Relaxed structures from a DFT study of Al(CH3)I adsorbed on Mo(110)

They can include metastable forms and reference structures, such as a clean host or a free molecule. Learned potentials proposed many of the starting structures, and made any amorphous part.

A slab (AlCH3IMo64), relaxed in rev-vdW-DF2 with the first 32 atoms held:
70
Lattice="10.9074 0 0 -3.6358 10.2836 0 0 0 27.5" pbc="T T F"
Mo 0 0 6
Mo 2.727 0 6
Mo 5.454 0 6
Mo 8.181 0 6
Mo -0.909 2.571 6
Mo 1.818 2.571 6
Mo 4.545 2.571 6
Mo 7.272 2.571 6
Mo -1.818 5.142 6
Mo 0.909 5.142 6
Mo 3.636 5.142 6
Mo 6.363 5.142 6
Mo -2.727 7.713 6
Mo 0 7.713 6
Mo 2.727 7.713 6
Mo 5.454 7.713 6
Mo 0.909 1.285 8.226
Mo 3.636 1.285 8.226
Mo 6.363 1.285 8.226
Mo 9.089 1.285 8.226
Mo 0 3.856 8.226
Mo 2.727 3.856 8.226
Mo 5.454 3.856 8.226
Mo 8.181 3.856 8.226
Mo -0.909 6.427 8.226
Mo 1.818 6.427 8.226
Mo 4.545 6.427 8.226
Mo 7.272 6.427 8.226
Mo -1.818 8.998 8.226
Mo 0.909 8.998 8.226
Mo 3.636 8.998 8.226
Mo 6.363 8.998 8.226
Mo 5.469 0.005 10.44
Mo 7.258 2.556 10.437
Mo 9.09 5.132 10.437
Mo 2.732 0 10.478
Mo 1.809 2.574 10.46
Mo 4.539 2.571 10.466
Mo 9.999 2.562 10.456
Mo 0.905 5.145 10.469
Mo 3.632 5.143 10.455
Mo 6.357 5.146 10.464
Mo -2.718 7.709 10.478
Mo 0.003 7.722 10.463
Mo 2.729 7.717 10.463
Mo 5.461 7.712 10.463
Mo -3.635 10.282 10.453
Mo 4.548 10.281 10.46
Mo 0.905 1.307 12.611
Mo 3.642 1.299 12.588
Mo 6.376 1.299 12.585
Mo 9.113 1.286 12.609
Mo 8.153 3.821 12.575
Mo -0.011 3.867 12.648
Mo 2.718 3.858 12.613
Mo 5.446 3.876 12.614
Mo 1.891 6.374 12.612
Mo 4.551 6.432 12.608
Mo 7.269 6.398 12.638
Mo 0.96 8.979 12.611
Mo 3.621 9.004 12.609
Mo 6.362 8.987 12.608
Mo -1.91 9.073 12.642
Mo -0.876 6.445 12.662
Al 9.11 4.953 14.698
I -0.48 8.193 14.902
C 9.081 5.031 16.662
H 8.491 5.89 17.017
H 8.626 4.115 17.069
H -0.808 5.119 17.072

A slab (AlCH3IMo64), relaxed in rev-vdW-DF2 with the first 32 atoms held:
70
Lattice="10.9074 0 0 -3.6358 10.2836 0 0 0 27.5" pbc="T T F"
Mo 0 0 6
Mo 2.727 0 6
Mo 5.454 0 6
Mo 8.181 0 6
Mo -0.909 2.571 6
Mo 1.818 2.571 6
Mo 4.545 2.571 6
Mo 7.272 2.571 6
Mo -1.818 5.142 6
Mo 0.909 5.142 6
Mo 3.636 5.142 6
Mo 6.363 5.142 6
Mo -2.727 7.713 6
Mo 0 7.713 6
Mo 2.727 7.713 6
Mo 5.454 7.713 6
Mo 0.909 1.285 8.226
Mo 3.636 1.285 8.226
Mo 6.363 1.285 8.226
Mo 9.089 1.285 8.226
Mo 0 3.856 8.226
Mo 2.727 3.856 8.226
Mo 5.454 3.856 8.226
Mo 8.181 3.856 8.226
Mo -0.909 6.427 8.226
Mo 1.818 6.427 8.226
Mo 4.545 6.427 8.226
Mo 7.272 6.427 8.226
Mo -1.818 8.998 8.226
Mo 0.909 8.998 8.226
Mo 3.636 8.998 8.226
Mo 6.363 8.998 8.226
Mo 1.833 2.584 10.439
Mo -1.816 5.156 10.447
Mo 0.921 5.157 10.437
Mo 5.448 7.69 10.438
Mo -0.001 0.007 10.472
Mo 2.718 0.002 10.475
Mo 4.541 2.571 10.46
Mo 7.273 2.563 10.461
Mo 9.997 2.553 10.472
Mo 3.639 5.14 10.464
Mo 6.366 5.14 10.459
Mo -0.008 7.72 10.465
Mo 2.728 7.721 10.465
Mo 8.177 7.714 10.465
Mo 1.816 10.282 10.458
Mo 4.551 10.274 10.47
Mo 3.632 1.282 12.602
Mo 6.352 1.285 12.607
Mo 2.736 3.848 12.621
Mo 0.058 3.89 12.56
Mo 5.44 3.852 12.61
Mo 8.134 3.862 12.621
Mo -0.938 6.418 12.625
Mo 1.819 6.415 12.589
Mo 4.535 6.428 12.596
Mo 7.272 6.41 12.61
Mo -1.766 8.953 12.624
Mo 0.906 8.998 12.615
Mo 3.623 8.999 12.594
Mo 6.366 8.959 12.596
Mo 0.936 1.3 12.654
Mo 9.032 1.314 12.689
Al 9.659 3.254 14.759
I 10.493 0.147 14.931
C -1.132 3.329 16.719
H -0.126 3.059 17.073
H -1.341 4.359 17.05
H 9.045 2.66 17.197

A slab (AlCH3IMo64), relaxed in rev-vdW-DF2 with the first 32 atoms held:
70
Lattice="10.9074 0 0 -3.6358 10.2836 0 0 0 27.5" pbc="T T F"
Mo 0 0 6
Mo 2.727 0 6
Mo 5.454 0 6
Mo 8.181 0 6
Mo -0.909 2.571 6
Mo 1.818 2.571 6
Mo 4.545 2.571 6
Mo 7.272 2.571 6
Mo -1.818 5.142 6
Mo 0.909 5.142 6
Mo 3.636 5.142 6
Mo 6.363 5.142 6
Mo -2.727 7.713 6
Mo 0 7.713 6
Mo 2.727 7.713 6
Mo 5.454 7.713 6
Mo 0.909 1.285 8.226
Mo 3.636 1.285 8.226
Mo 6.363 1.285 8.226
Mo 9.089 1.285 8.226
Mo 0 3.856 8.226
Mo 2.727 3.856 8.226
Mo 5.454 3.856 8.226
Mo 8.181 3.856 8.226
Mo -0.909 6.427 8.226
Mo 1.818 6.427 8.226
Mo 4.545 6.427 8.226
Mo 7.272 6.427 8.226
Mo -1.818 8.998 8.226
Mo 0.909 8.998 8.226
Mo 3.636 8.998 8.226
Mo 6.363 8.998 8.226
Mo 1.833 2.584 10.439
Mo -1.816 5.156 10.447
Mo 0.921 5.157 10.437
Mo 5.448 7.691 10.439
Mo -0.001 0.007 10.472
Mo 2.718 0.002 10.475
Mo 4.541 2.571 10.46
Mo 7.273 2.563 10.461
Mo 9.997 2.553 10.472
Mo 3.639 5.14 10.464
Mo 6.366 5.141 10.459
Mo -0.008 7.72 10.465
Mo 2.728 7.721 10.465
Mo 8.177 7.714 10.465
Mo 1.816 10.282 10.458
Mo 4.551 10.274 10.47
Mo 3.632 1.282 12.602
Mo 6.352 1.285 12.607
Mo 2.736 3.848 12.621
Mo 0.058 3.89 12.56
Mo 5.44 3.853 12.61
Mo 8.133 3.861 12.62
Mo -0.938 6.418 12.625
Mo 1.819 6.415 12.589
Mo 4.535 6.428 12.596
Mo 7.272 6.41 12.61
Mo -1.767 8.954 12.624
Mo 0.906 8.998 12.615
Mo 3.623 9 12.594
Mo 6.366 8.96 12.596
Mo 0.936 1.3 12.654
Mo 9.032 1.315 12.69
Al 9.66 3.26 14.759
I 10.492 0.148 14.932
C -1.14 3.348 16.719
H -1.324 4.386 17.039
H -0.144 3.055 17.082
H 9.016 2.703 17.198

A slab (AlCH3IMo64), relaxed in rev-vdW-DF2 with the first 32 atoms held:
70
Lattice="10.9074 0 0 -3.6358 10.2836 0 0 0 27.5" pbc="T T F"
Mo 0 0 6
Mo 2.727 0 6
Mo 5.454 0 6
Mo 8.181 0 6
Mo -0.909 2.571 6
Mo 1.818 2.571 6
Mo 4.545 2.571 6
Mo 7.272 2.571 6
Mo -1.818 5.142 6
Mo 0.909 5.142 6
Mo 3.636 5.142 6
Mo 6.363 5.142 6
Mo -2.727 7.713 6
Mo 0 7.713 6
Mo 2.727 7.713 6
Mo 5.454 7.713 6
Mo 0.909 1.285 8.226
Mo 3.636 1.285 8.226
Mo 6.363 1.285 8.226
Mo 9.089 1.285 8.226
Mo 0 3.856 8.226
Mo 2.727 3.856 8.226
Mo 5.454 3.856 8.226
Mo 8.181 3.856 8.226
Mo -0.909 6.427 8.226
Mo 1.818 6.427 8.226
Mo 4.545 6.427 8.226
Mo 7.272 6.427 8.226
Mo -1.818 8.998 8.226
Mo 0.909 8.998 8.226
Mo 3.636 8.998 8.226
Mo 6.363 8.998 8.226
Mo 9.085 5.149 10.443
Mo 0.015 7.73 10.434
Mo 1.805 10.281 10.448
Mo 2.723 0.003 10.463
Mo 8.177 0 10.473
Mo 1.807 2.573 10.469
Mo 4.539 2.565 10.466
Mo 7.267 2.562 10.455
Mo 9.986 2.578 10.482
Mo 0.915 5.138 10.461
Mo 3.635 5.142 10.451
Mo 6.369 5.142 10.474
Mo -2.727 7.724 10.456
Mo 2.732 7.711 10.465
Mo 5.463 7.707 10.464
Mo -3.632 10.282 10.453
Mo 9.129 1.235 12.632
Mo 0.903 1.29 12.605
Mo 3.666 1.287 12.61
Mo 6.354 1.319 12.623
Mo -0.008 3.868 12.649
Mo 2.712 3.856 12.609
Mo 5.37 3.911 12.595
Mo 1.831 6.408 12.61
Mo 4.543 6.426 12.616
Mo -0.881 6.468 12.556
Mo -1.842 9.006 12.61
Mo 0.906 9.005 12.584
Mo 3.636 8.985 12.59
Mo 6.364 8.979 12.601
Mo 8.136 3.803 12.693
Mo 7.274 6.398 12.658
C 7.836 2.026 14.32
H 6.855 1.618 14.711
H 7.841 3.102 14.703
Al -1.781 5.338 14.655
H 8.613 1.528 14.946
I 9.071 5 17.137

A slab (AlCH3IMo64), relaxed in rev-vdW-DF2 with the first 32 atoms held:
70
Lattice="10.9074 0 0 -3.6358 10.2836 0 0 0 27.5" pbc="T T F"
Mo 0 0 6
Mo 2.727 0 6
Mo 5.454 0 6
Mo 8.181 0 6
Mo -0.909 2.571 6
Mo 1.818 2.571 6
Mo 4.545 2.571 6
Mo 7.272 2.571 6
Mo -1.818 5.142 6
Mo 0.909 5.142 6
Mo 3.636 5.142 6
Mo 6.363 5.142 6
Mo -2.727 7.713 6
Mo 0 7.713 6
Mo 2.727 7.713 6
Mo 5.454 7.713 6
Mo 0.909 1.285 8.226
Mo 3.636 1.285 8.226
Mo 6.363 1.285 8.226
Mo 9.089 1.285 8.226
Mo 0 3.856 8.226
Mo 2.727 3.856 8.226
Mo 5.454 3.856 8.226
Mo 8.181 3.856 8.226
Mo -0.909 6.427 8.226
Mo 1.818 6.427 8.226
Mo 4.545 6.427 8.226
Mo 7.272 6.427 8.226
Mo -1.818 8.998 8.226
Mo 0.909 8.998 8.226
Mo 3.636 8.998 8.226
Mo 6.363 8.998 8.226
Mo 0.908 5.152 10.438
Mo 2.741 7.727 10.437
Mo 4.53 10.279 10.44
Mo 2.726 0.001 10.453
Mo 5.451 0.003 10.46
Mo 10.902 0 10.478
Mo 1.809 2.575 10.478
Mo 4.537 2.572 10.463
Mo 7.27 2.566 10.463
Mo 9.995 2.562 10.463
Mo -1.814 5.139 10.469
Mo 3.641 5.138 10.465
Mo 6.366 5.14 10.455
Mo -2.718 7.71 10.46
Mo 0 7.722 10.455
Mo 5.459 7.713 10.466
Mo 1.001 1.21 12.642
Mo 3.637 1.297 12.608
Mo 6.378 1.28 12.609
Mo 9.039 1.305 12.611
Mo 2.729 3.885 12.638
Mo 5.448 3.852 12.608
Mo 8.107 3.91 12.612
Mo -0.899 6.417 12.648
Mo 4.553 6.407 12.614
Mo 7.281 6.426 12.613
Mo 1.845 6.463 12.575
Mo -1.814 8.977 12.611
Mo 0.885 8.998 12.609
Mo 3.622 8.985 12.585
Mo 6.357 8.984 12.588
Mo -0.033 3.839 12.661
Al 0.885 5.331 14.698
I -0.429 2.092 14.902
C 0.911 5.254 16.662
H 1.504 4.397 17.018
H -0.107 5.163 17.071
H 1.363 6.172 17.07
